Relaxed structures: Pm-3m SmRh(110) on Fm-3m Cu(110)

1 cell of SmRh(110) on 2 of Cu(110), with [001] along [001]; the film is strained by +2.9% and +2.9% in the plane and −2.8% along its normal. The learned potential PET-MAD placed the film on the substrate, for up to three pairs of terminations. DFT then relaxed up to 6 Å on each side of the interface, with the rest of the substrate held and the rest of the film rigid, and the same atoms of each slab alone.

The interface (20 Cu, 5 Rh and 5 Sm atoms), relaxed in r2SCAN+rVV10:
30
Lattice="0 3.5694 0 -5.0479 0 0 0 0 35.84" pbc="T T F"
Cu -3.782 1.783 6.779
Cu -1.258 1.783 6.779
Cu -5.044 3.568 7.914
Cu -2.52 3.568 7.914
Cu -3.781 1.785 9.211
Cu -1.257 1.785 9.211
Cu -5.046 0 10.447
Cu -2.523 0 10.447
Cu -3.786 1.785 11.685
Cu -1.262 1.785 11.685
Cu -2.528 0 12.945
Cu -0.003 0 12.945
Cu -3.793 1.785 14.2
Cu -1.269 1.785 14.185
Cu -2.532 0 15.444
Cu -0.013 0 15.444
Cu -3.799 1.785 16.727
Cu -1.275 1.785 16.717
Cu -5.042 0 17.908
Cu -2.56 0 17.907
Sm -1.279 1.785 19.891
Rh -3.802 0.001 20.153
Rh -1.28 0.001 22.321
Sm -3.804 1.786 22.324
Rh -3.805 0 24.679
Sm -1.281 1.785 24.679
Sm -3.803 1.785 26.953
Rh -1.284 3.567 27.043
Rh -3.806 3.567 29.045
Sm -1.279 1.784 29.265

The strained slab of Pm-3m SmRh(110) alone (5 Rh and 5 Sm atoms), relaxed in r2SCAN+rVV10:
10
Lattice="0 3.5694 0 -5.0479 0 0 0 0 22.4" pbc="T T F"
Sm -1.329 1.782 6.421
Rh -4.16 3.566 6.744
Sm -3.851 1.782 8.848
Rh -1.356 3.566 8.796
Sm -1.286 1.782 11.202
Rh -3.809 3.567 11.202
Sm -3.808 1.782 13.476
Rh -1.289 3.564 13.566
Rh -3.811 3.564 15.568
Sm -1.284 1.781 15.788
